Relaxed point defects in Ba7B4S13 (C2/c)

Each is one defect in a periodic cell, named by the atoms that it adds and removes. Nearby atoms may have rearranged, and its site needn't be the most stable one. Unless it was free, the lattice is the bulk crystal's, which may come from another functional.

La in place of one Ba atom (B8Ba13LaS26, charge +1), relaxed in r2SCAN+rVV10:
48
Lattice="10.1428 0 -0.0053 -0.023 0 10.1473 5.0714 -11.9556 -0.0027" pbc="T T T"
S 4.64 -9.958 0.002
S 4.176 -1.861 0.129
La 6.135 -4.043 0.243
S 6.08 -7.249 0.612
B 6.09 -9.114 0.673
S 7.448 -10.019 1.47
Ba 12.989 -7.778 1.468
S 3.404 -4.566 1.509
B 3.344 -2.714 1.505
S 7.462 -1.879 1.982
Ba 5.068 -11.9 2.516
Ba 10.134 -11.67 2.536
S 10.152 -7.058 2.535
Ba 10.141 -4.03 2.54
S 2.613 -1.884 2.923
S 6.903 -4.555 3.374
B 6.847 -2.704 3.471
S 12.835 -10.054 3.596
Ba 7.299 -7.779 3.61
B 4.063 -9.174 4.41
S 4.079 -7.319 4.479
Ba 3.99 -4.129 4.796
S 6.114 -1.833 4.878
S 5.521 -10.008 5.068
S 9.687 -1.965 5.054
S 9.086 -10.146 5.214
Ba 11.198 -7.838 5.381
S 11.112 -4.645 5.72
B 11.138 -2.794 5.751
Ba 7.908 -4.188 6.478
B 8.281 -9.275 6.59
S 8.22 -7.413 6.634
S 2.372 -1.922 6.555
S 12.608 -10.11 7.156
Ba 5.07 -7.923 7.628
Ba 5.047 -0.191 7.563
Ba 10.107 -0.058 7.595
S 5.136 -4.805 7.819
S 7.638 -10.123 8.049
B 11.968 -9.272 8.623
S 12.038 -7.411 8.595
Ba 2.19 -4.207 8.693
S 7.641 -1.954 8.697
B 9.035 -2.806 9.489
S 8.937 -4.648 9.62
Ba 9.063 -7.853 9.832
S 11.171 -10.159 9.99
S 10.531 -2.004 10.102

La in place of one Ba atom (B8Ba13LaS26, charge -1), relaxed in r2SCAN+rVV10:
48
Lattice="10.1428 0 -0.0053 -0.023 0 10.1473 5.0714 -11.9556 -0.0027" pbc="T T T"
S 4.648 -9.974 -0.003
S 4.097 -1.84 0.067
La 6.065 -3.868 0.486
S 6.089 -7.278 0.598
B 6.102 -9.129 0.671
S 7.469 -10.015 1.476
Ba 13.018 -7.755 1.457
S 3.32 -4.622 1.488
B 3.65 -2.746 1.673
S 7.558 -1.844 1.969
Ba 5.108 -11.925 2.518
S 10.169 -7.054 2.525
Ba 10.155 -3.994 2.51
Ba 5.056 -0.001 2.508
S 2.576 -1.89 2.932
B 6.586 -2.719 3.293
S 6.965 -4.584 3.363
S 12.852 -10.038 3.575
Ba 7.3 -7.741 3.588
B 4.073 -9.163 4.397
S 4.086 -7.31 4.484
Ba 4.031 -4.051 4.622
S 6.132 -1.833 4.877
S 5.54 -9.987 5.06
S 9.677 -1.943 5.065
S 9.117 -10.123 5.203
Ba 11.216 -7.819 5.365
S 11.132 -4.624 5.705
B 11.138 -2.772 5.745
Ba 7.855 -4.132 6.47
B 8.309 -9.264 6.578
S 8.231 -7.4 6.619
S 2.359 -1.892 6.553
S 12.605 -10.099 7.14
Ba 5.061 -0.271 7.547
Ba 5.079 -7.88 7.636
Ba 10.105 -0.049 7.59
S 5.138 -4.794 7.832
S 7.666 -10.109 8.039
B 11.956 -9.269 8.609
S 12.04 -7.404 8.585
Ba 2.252 -4.149 8.711
S 7.681 -1.893 8.657
B 9.039 -2.774 9.475
S 8.909 -4.609 9.64
Ba 9.067 -7.813 9.83
S 11.153 -10.142 9.972
S 10.55 -1.974 10.069

La in place of one Ba atom (B8Ba13LaS26, atomic moments summing to 0.4 μB), loosely relaxed in r2SCAN+rVV10:
48
Lattice="10.1428 0 -0.0053 -0.023 0 10.1473 5.0714 -11.9556 -0.0027" pbc="T T T"
S 4.691 -9.939 0.002
S 4.018 -1.81 0.147
Ba 6.126 -4.137 0.329
S 6.133 -7.248 0.821
B 6.057 -9.11 0.888
Ba 13.026 -7.802 1.46
S 3.115 -4.541 1.549
B 3.207 -2.681 1.523
S 7.524 -10.011 1.568
S 7.551 -1.865 2.103
Ba 5.071 -11.842 2.505
Ba 10.169 -11.734 2.52
S 9.906 -7.147 2.607
Ba 10.1 -4.027 2.551
S 2.586 -1.829 2.987
S 6.961 -4.582 3.521
S 12.849 -10.023 3.588
La 7.225 -7.967 3.554
B 6.9 -2.72 3.557
B 4.172 -9.139 4.251
S 4.21 -7.285 4.394
Ba 3.99 -4.133 4.76
S 6.097 -1.826 4.921
S 5.603 -9.985 5.023
S 9.08 -10.128 5.144
S 9.681 -1.938 5.073
Ba 11.247 -7.838 5.365
S 11.111 -4.631 5.685
B 11.134 -2.775 5.744
S 8.138 -7.418 6.438
B 8.28 -9.272 6.524
Ba 7.891 -4.192 6.524
S 2.367 -1.903 6.554
S 12.603 -10.124 7.136
Ba 5.064 -7.939 7.594
S 5.046 -4.892 7.625
Ba 5.059 -0.238 7.592
Ba -0.004 -0.028 7.623
S 7.693 -10.091 8.023
B 11.955 -9.285 8.605
S 12.014 -7.426 8.583
Ba 2.205 -4.189 8.676
S 7.733 -1.905 8.665
S 9.121 -4.64 9.527
B 9.104 -2.788 9.462
Ba 9.02 -7.839 9.811
S 11.158 -10.155 9.978
S 10.558 -1.956 10.135

La in place of one Ba atom (B8Ba13LaS26, charge +1), relaxed in HSE06:
48
Lattice="10.1428 0 -0.0053 -0.023 0 10.1473 5.0714 -11.9556 -0.0027" pbc="T T T"
S 4.647 -9.95 0.004
S 4.19 -1.869 0.137
La 6.14 -4.037 0.241
S 6.087 -7.255 0.615
B 6.092 -9.108 0.67
S 7.441 -10.006 1.475
Ba 12.987 -7.784 1.468
S 3.423 -4.561 1.495
B 3.351 -2.721 1.501
S 7.454 -1.885 1.982
Ba 5.069 -11.893 2.515
Ba 10.137 -11.71 2.535
S 10.156 -7.066 2.533
Ba 10.123 -4.029 2.539
S 2.62 -1.895 2.914
S 6.895 -4.552 3.379
B 6.848 -2.712 3.466
S 12.843 -10.04 3.591
Ba 7.3 -7.78 3.61
B 4.06 -9.164 4.413
S 4.069 -7.32 4.479
Ba 3.984 -4.122 4.788
S 6.111 -1.85 4.868
S 5.514 -9.997 5.065
S 9.694 -1.975 5.06
S 9.094 -10.135 5.219
Ba 11.204 -7.841 5.378
S 11.12 -4.643 5.723
B 11.141 -2.803 5.751
Ba 7.904 -4.178 6.483
B 8.279 -9.268 6.584
S 8.221 -7.418 6.621
S 2.365 -1.94 6.565
S 12.608 -10.102 7.164
Ba 5.073 -7.918 7.634
Ba 5.048 -0.151 7.568
Ba 10.108 -0.063 7.592
S 5.143 -4.806 7.827
S 7.64 -10.114 8.039
B 11.97 -9.266 8.627
S 12.036 -7.416 8.605
Ba 2.204 -4.197 8.694
S 7.637 -1.972 8.699
B 9.025 -2.815 9.496
S 8.917 -4.646 9.628
Ba 9.056 -7.852 9.836
S 11.163 -10.147 9.983
S 10.52 -2.016 10.095

La in place of one Ba atom (B8Ba13LaS26, atomic moments summing to 0.4 μB), loosely relaxed in HSE06:
48
Lattice="10.1428 0 -0.0053 -0.023 0 10.1473 5.0714 -11.9556 -0.0027" pbc="T T T"
S 4.121 -1.855 0.077
La 6.081 -3.919 0.368
S 6.086 -7.297 0.602
B 6.094 -9.138 0.664
S 7.45 -10.025 1.473
Ba 13 -7.778 1.453
S 3.368 -4.615 1.464
B 3.473 -2.756 1.549
S 7.504 -1.864 1.97
Ba 5.1 -11.928 2.517
Ba 10.113 -11.876 2.505
S 10.159 -7.071 2.526
Ba 10.142 -4.017 2.517
S 2.604 -1.917 2.914
S 6.931 -4.569 3.356
B 6.776 -2.723 3.399
S 12.855 -10.042 3.572
Ba 7.302 -7.773 3.59
B 4.065 -9.168 4.4
S 4.074 -7.325 4.481
Ba 4 -4.088 4.683
S 6.114 -1.856 4.856
S 5.522 -9.995 5.059
S 9.684 -1.978 5.064
S 9.103 -10.131 5.211
Ba 11.208 -7.836 5.361
S 11.133 -4.641 5.706
B 11.14 -2.801 5.74
Ba 7.876 -4.157 6.492
S 2.359 -1.925 6.544
B 8.287 -9.267 6.573
S 8.22 -7.417 6.609
S 12.601 -10.105 7.15
Ba 5.075 -7.899 7.639
Ba 5.045 -0.195 7.561
Ba 10.106 -0.075 7.587
S 5.144 -4.815 7.832
S 7.647 -10.109 8.03
B 11.959 -9.27 8.611
S 12.032 -7.42 8.587
Ba 2.233 -4.167 8.689
S 7.654 -1.934 8.676
B 9.015 -2.803 9.491
S 8.872 -4.626 9.662
Ba 9.055 -7.834 9.833
S 11.145 -10.143 9.964
S 4.625 -9.982 10.141
S 10.527 -2.014 10.07

La in place of one Ba atom (B8Ba13LaS26, charge -1), relaxed in HSE06:
48
Lattice="10.1428 0 -0.0053 -0.023 0 10.1473 5.0714 -11.9556 -0.0027" pbc="T T T"
S 4.653 -9.971 0
S 4.104 -1.85 0.07
La 6.067 -3.85 0.5
S 6.098 -7.292 0.598
B 6.104 -9.13 0.669
S 7.461 -10.007 1.483
Ba 13.017 -7.756 1.454
S 3.342 -4.62 1.479
B 3.661 -2.754 1.672
S 7.558 -1.855 1.981
Ba 5.11 -11.915 2.519
S 10.171 -7.047 2.526
Ba 10.15 -3.993 2.511
Ba 5.05 -0.063 2.508
S 2.577 -1.907 2.92
B 6.58 -2.73 3.291
S 6.95 -4.583 3.359
S 12.866 -10.02 3.568
Ba 7.302 -7.748 3.587
B 4.075 -9.154 4.4
S 4.081 -7.312 4.485
Ba 4.023 -4.042 4.606
S 6.12 -1.85 4.869
S 5.536 -9.979 5.057
S 9.689 -1.952 5.069
S 9.123 -10.11 5.213
Ba 11.222 -7.824 5.36
S 11.139 -4.619 5.71
B 11.145 -2.779 5.746
Ba 7.842 -4.124 6.471
B 8.305 -9.255 6.575
S 8.235 -7.403 6.61
S 2.355 -1.902 6.561
S 12.604 -10.092 7.146
Ba 5.058 -0.229 7.547
Ba 5.08 -7.878 7.638
Ba 10.111 -0.047 7.588
S 5.148 -4.787 7.839
S 7.665 -10.1 8.031
B 11.958 -9.26 8.609
S 12.036 -7.407 8.59
Ba 2.277 -4.143 8.709
S 7.682 -1.906 8.651
B 9.027 -2.782 9.482
S 8.885 -4.604 9.653
Ba 9.06 -7.82 9.834
S 11.145 -10.127 9.961
S 10.536 -1.986 10.065

One S vacancy (B16Ba28S51), relaxed in r2SCAN+rVV10:
95
Lattice="10.1428 0 -0.0053 20.2627 0 10.1366 0 -23.9112 0" pbc="T T T"
S 9.668 -21.956 0.018
S 4.619 -10 0.019
S 0.446 -1.95 0.025
S 9.109 -13.772 0.143
S 4.054 -1.801 0.156
Ba 1.071 -16.077 0.308
Ba 6.148 -4.115 0.335
S 11.128 -19.278 0.593
S 6.062 -7.314 0.632
B 11.145 -21.13 0.661
B 6.076 -9.165 0.694
S 12.547 -22.018 1.402
Ba 7.893 -19.735 1.452
S 8.232 -16.51 1.536
B 8.306 -14.649 1.516
S 7.447 -10.04 1.502
Ba 12.977 -7.769 1.466
B 3.251 -2.658 1.545
S 3.169 -4.519 1.578
S 12.594 -13.793 2.075
S 7.562 -1.829 2.103
Ba 5.121 -23.666 2.517
S 5.046 -19.062 2.509
Ba 15.196 -16.001 2.525
Ba 15.206 -11.912 2.534
Ba 10.131 -11.747 2.538
S 10.139 -7.042 2.545
Ba 10.166 -23.748 2.626
Ba 10.14 -3.975 2.558
S 7.669 -13.813 2.986
S 12.769 -1.805 3.003
S 12.036 -16.507 3.5
B 11.955 -14.65 3.535
S 17.113 -4.523 3.542
S 7.798 -22.008 3.591
Ba 12.268 -19.809 3.579
S 12.825 -10.037 3.583
Ba 7.3 -7.767 3.62
B 17.045 -2.663 3.557
B 9.358 -21.159 4.094
B 14.198 -9.16 4.389
S 9.213 -19.333 4.49
S 14.212 -7.308 4.455
Ba 19.199 -16.12 4.741
Ba 14.133 -4.102 4.776
S 11.146 -13.787 4.915
S 16.236 -1.787 4.93
S 14.748 -13.928 5.074
S 15.657 -9.997 5.056
S 19.838 -1.883 5.129
S 14.069 -22.141 5.161
S 19.253 -10.14 5.218
Ba 16.306 -19.861 5.319
Ba 11.205 -7.825 5.386
S 16.187 -16.621 5.683
B 16.205 -14.77 5.743
S 21.254 -4.6 5.702
B 21.285 -2.752 5.783
B 13.311 -21.238 6.539
Ba 23.104 -16.147 6.505
S 17.577 -13.889 6.548
Ba 18.038 -4.163 6.548
S 13.272 -19.386 6.56
B 18.447 -9.274 6.597
S 18.372 -7.414 6.63
S 22.662 -1.895 6.6
S 17.704 -22.114 7.124
S 22.73 -10.12 7.153
Ba 20.251 -19.867 7.631
S 20.262 -16.849 7.606
Ba 20.267 -12.186 7.597
Ba 15.199 -12.015 7.598
Ba 25.342 -7.937 7.607
S 25.342 -4.879 7.616
Ba 15.178 -0.234 7.593
Ba 20.26 -0.081 7.713
S 22.788 -22.062 7.999
S 17.808 -10.123 8.06
B 27.183 -21.257 8.574
S 17.102 -19.399 8.55
S 22.955 -13.878 8.631
B 22.092 -9.278 8.62
S 22.167 -7.417 8.594
Ba 17.416 -16.144 8.668
Ba 22.501 -4.178 8.703
S 17.877 -1.914 8.683
B 24.324 -14.756 9.44
S 24.337 -16.608 9.497
S 19.275 -4.639 9.536
B 19.255 -2.791 9.486
Ba 24.254 -19.798 9.797
Ba 29.335 -7.836 9.839
S 26.341 -22.12 9.931
S 21.287 -10.15 9.996
S 25.781 -13.924 10.118

One interstitial Ag atom (AgB8Ba14S26), relaxed in r2SCAN+rVV10 with the lattice free:
49
Lattice="-10.1556 -0.0554 0.0056 0.0233 0.0021 -10.1668 15.1679 -11.831 -0.0058" pbc="T T T"
S -6.149 -1.83 -10.056
Ba -4.02 -4.104 -9.909
S 6.062 -7.237 -9.601
B 6.064 -9.083 -9.526
Ba 2.845 -7.725 -8.756
S 7.452 -9.966 -8.743
S 3.14 -4.514 -8.674
B 3.231 -2.66 -8.675
S -2.639 -1.809 -8.137
Ba 5.088 -11.833 -7.721
Ba 10.018 -11.627 -7.728
S -0.002 -7.077 -7.669
Ba -0.026 -4.008 -7.678
S -7.536 -1.871 -7.187
S -3.182 -4.551 -6.699
B -3.272 -2.711 -6.709
S 2.704 -9.996 -6.6
Ba 7.296 -7.721 -6.607
B 4.115 -9.103 -5.81
S 4.081 -7.266 -5.761
Ba 3.954 -4.107 -5.456
S -4.107 -1.867 -5.296
S 5.553 -9.961 -5.14
S -0.52 -1.895 -5.122
Ag 12.616 -11.818 -4.905
S 9.156 -10.083 -4.945
Ba 1.043 -7.776 -4.801
S 0.93 -4.583 -4.537
B 0.954 -2.731 -4.419
S 2.375 -1.883 -3.668
B 8.323 -9.197 -3.592
S 8.221 -7.341 -3.592
Ba -2.239 -4.167 -3.645
S 12.695 -9.978 -3.065
Ba 5.081 -7.876 -2.589
S 5.045 -4.811 -2.604
Ba -5.155 -0.301 -2.504
Ba 0.098 -0.081 -2.486
S 7.663 -10.027 -2.12
B 1.793 -9.26 -1.577
S 1.879 -7.406 -1.604
Ba 2.168 -4.154 -1.538
S -2.394 -1.884 -1.541
S -1.04 -4.642 -0.662
B -1.03 -2.79 -0.747
Ba 9.057 -7.755 -0.375
S 11.149 -10.096 -0.231
S 4.581 -9.929 -0.027
S 0.436 -1.976 -0.033
